Relaxed surfaces of Nb5Se4 (I4/m)

Miller indices refer to the conventional cell with roughly a = 10.0 Å, c = 3.5 Å. A slab's termination, or an adsorbate's site, needn't be the most stable one. Unless it was free, the lattice is the bulk crystal's, which may come from another functional.

A (110) slab with N added as an adsorbate (NNb20Se16), relaxed in RPBE with the first 24 atoms held:
37
Lattice="6.9353 0 0 1.7338 7.1071 0 0 0 26.7222" pbc="T T F"
Se 1.734 5.744 6.135
Se 5.201 5.744 6.135
Nb 1.734 0.641 6.623
Nb 5.201 0.641 6.623
Se 3.468 2.645 6.659
Se 6.935 2.645 6.659
Nb 3.468 4.859 8.076
Nb 6.935 4.859 8.076
Nb 1.734 7.069 8.648
Nb 5.201 7.069 8.648
Nb 1.734 2.293 8.82
Nb 5.201 2.293 8.82
Se 1.734 4.702 10.13
Se 5.201 4.702 10.13
Se 3.468 1.623 10.881
Se 6.935 1.623 10.881
Nb 3.468 6.698 10.93
Nb 6.935 6.698 10.93
Nb 3.468 0.409 13.292
Nb 6.935 0.409 13.292
Se 3.468 5.484 13.342
Se 6.935 5.484 13.342
Se 1.734 2.405 14.092
Se 5.201 2.405 14.092
Nb 1.767 4.794 15.262
Nb 5.175 4.794 15.27
Nb 5.188 0.006 15.725
Nb 3.489 7.091 15.672
Nb 6.938 2.223 16.094
Nb 3.465 2.348 16.115
Se 6.961 4.516 17.222
Se 3.465 4.816 17.433
Se 5.173 1.852 18.042
Nb 8.41 6.664 18.024
Nb 5.493 6.646 18.075
Se 1.751 1.337 18.158
N 6.953 6.413 19.285

A (110) slab with N added as an adsorbate (NNb20Se16), relaxed in RPBE with the first 24 atoms held:
37
Lattice="6.9353 0 0 1.7338 7.1071 0 0 0 26.7222" pbc="T T F"
Se 1.734 5.744 6.135
Se 5.201 5.744 6.135
Nb 1.734 0.641 6.623
Nb 5.201 0.641 6.623
Se 3.468 2.645 6.659
Se 6.935 2.645 6.659
Nb 3.468 4.859 8.076
Nb 6.935 4.859 8.076
Nb 1.734 7.069 8.648
Nb 5.201 7.069 8.648
Nb 1.734 2.293 8.82
Nb 5.201 2.293 8.82
Se 1.734 4.702 10.13
Se 5.201 4.702 10.13
Se 3.468 1.623 10.881
Se 6.935 1.623 10.881
Nb 3.468 6.698 10.93
Nb 6.935 6.698 10.93
Nb 3.468 0.409 13.292
Nb 6.935 0.409 13.292
Se 3.468 5.484 13.342
Se 6.935 5.484 13.342
Se 1.734 2.405 14.092
Se 5.201 2.405 14.092
Nb 1.752 4.806 15.331
Nb 5.182 4.819 15.338
Nb 3.457 7.095 15.479
Nb 5.205 0.011 15.682
Nb 3.398 2.241 16.194
Nb 7.01 2.295 16.202
N 1.724 1.277 17.22
Se 3.447 4.572 17.383
Se 6.936 4.86 17.403
Nb 4.826 6.843 17.877
Nb 2.142 6.869 17.946
Se 5.218 1.438 18.14
Se 3.473 6.853 20.117

A (110) slab with Nb3Se4 beyond the crystal's formula (Nb8Se8), relaxed in r2SCAN:
16
Lattice="3.4497 0 0 1.7248 7.0303 0 0 0 26.5879" pbc="T T F"
Se 1.725 5.418 7.646
Se 3.45 2.042 8.274
Nb 3.45 4.506 9.348
Nb 1.725 6.905 9.799
Nb 1.725 2.23 10.216
Se 1.725 4.568 11.374
Nb 3.45 6.496 11.93
Se 3.45 1.483 12.144
Se 3.45 5.547 14.444
Nb 3.45 0.535 14.658
Se 1.725 2.463 15.214
Nb 1.725 4.8 16.372
Nb 1.725 0.125 16.789
Nb 3.45 2.524 17.239
Se 3.45 4.988 18.314
Se 1.725 1.612 18.942

A (110) slab with Nb3Se4 beyond the crystal's formula (Nb18Se16), relaxed in r2SCAN:
34
Lattice="6.8994 0 0 1.7248 7.0303 0 0 0 26.5879" pbc="T T F"
Se 5.169 5.54 7.508
Se 1.786 5.578 7.496
Nb 5.187 0.417 7.81
Se 3.415 2.306 8.173
Se 6.935 2.316 8.257
Nb 3.419 4.703 9.329
Nb 6.956 4.738 9.286
Nb 0.009 0.02 9.803
Nb 3.431 0.022 9.773
Nb 5.121 2.296 10.203
Nb 1.788 2.308 10.253
Se 5.19 4.679 11.315
Se 1.723 4.685 11.364
Se 6.89 1.578 12.137
Nb 3.493 6.597 12.058
Nb 6.869 6.591 12.055
Se 3.461 1.608 12.188
Se 3.438 5.422 14.4
Nb 3.406 0.433 14.53
Nb 6.93 0.439 14.533
Se 6.909 5.452 14.451
Se 5.176 2.345 15.224
Se 1.709 2.351 15.273
Nb 5.111 4.723 16.335
Nb 1.778 4.734 16.385
Nb 3.469 7.008 16.814
Nb 6.89 7.01 16.785
Nb 3.48 2.327 17.258
Nb 6.843 2.293 17.302
Se 6.864 4.714 18.331
Se 3.485 4.725 18.415
Nb 1.712 6.613 18.777
Se 1.731 1.491 19.08
Se 5.114 1.452 19.092

A (110) slab with CO added as an adsorbate (CNb20OSe16), relaxed in RPBE with the first 24 atoms held:
38
Lattice="6.9353 0 0 1.7338 7.1071 0 0 0 26.7222" pbc="T T F"
Se 1.734 5.744 6.135
Se 5.201 5.744 6.135
Nb 1.734 0.641 6.623
Nb 5.201 0.641 6.623
Se 3.468 2.645 6.659
Se 6.935 2.645 6.659
Nb 3.468 4.859 8.076
Nb 6.935 4.859 8.076
Nb 1.734 7.069 8.648
Nb 5.201 7.069 8.648
Nb 1.734 2.293 8.82
Nb 5.201 2.293 8.82
Se 1.734 4.702 10.13
Se 5.201 4.702 10.13
Se 3.468 1.623 10.881
Se 6.935 1.623 10.881
Nb 3.468 6.698 10.93
Nb 6.935 6.698 10.93
Nb 3.468 0.409 13.292
Nb 6.935 0.409 13.292
Se 3.468 5.484 13.342
Se 6.935 5.484 13.342
Se 1.734 2.405 14.092
Se 5.201 2.405 14.092
Nb 1.806 4.818 15.325
Nb 5.129 4.803 15.333
Nb 1.715 0.056 15.593
Nb 6.95 7.097 15.628
Nb 3.483 2.232 16.141
Nb 6.921 2.284 16.133
Se 6.934 4.614 17.363
Se 3.473 4.455 17.483
Nb 1.865 6.536 17.649
Nb 5.079 6.543 17.76
Se 5.227 1.342 18.093
Se 1.712 1.501 18.107
C 4.984 6.208 19.864
O 4.932 6.026 21.012

A (110) slab with OH added as an adsorbate (HNb20OSe16), relaxed in RPBE with the first 18 atoms held:
38
Lattice="6.9353 0 0 1.7338 7.1071 0 0 0 26.7222" pbc="T T F"
Se 1.734 5.744 6.135
Se 5.201 5.744 6.135
Nb 1.734 0.641 6.623
Nb 5.201 0.641 6.623
Se 3.468 2.645 6.659
Se 6.935 2.645 6.659
Nb 3.468 4.859 8.076
Nb 6.935 4.859 8.076
Nb 1.734 7.069 8.648
Nb 5.201 7.069 8.648
Nb 1.734 2.293 8.82
Nb 5.201 2.293 8.82
Se 1.734 4.702 10.13
Se 5.201 4.702 10.13
Se 3.468 1.623 10.881
Se 6.935 1.623 10.881
Nb 3.468 6.698 10.93
Nb 6.935 6.698 10.93
Nb 3.436 0.444 13.319
Nb 6.964 0.444 13.314
Se 3.457 5.494 13.342
Se 6.942 5.523 13.279
Se 5.204 2.451 14.041
Se 1.726 2.406 14.107
Nb 1.63 4.824 15.296
Nb 5.296 4.844 15.311
Nb 5.206 0.085 15.569
Nb 1.715 0 15.65
Nb 3.496 2.314 16.115
Nb 6.904 2.306 16.106
Se 3.471 4.714 17.287
Se 6.934 4.512 17.453
Nb 5.38 6.639 17.633
Nb 8.459 6.634 17.901
Se 1.748 1.395 18.059
Se 5.171 1.626 18.144
O 1.674 6.14 19.809
H 8.029 5.619 20.383
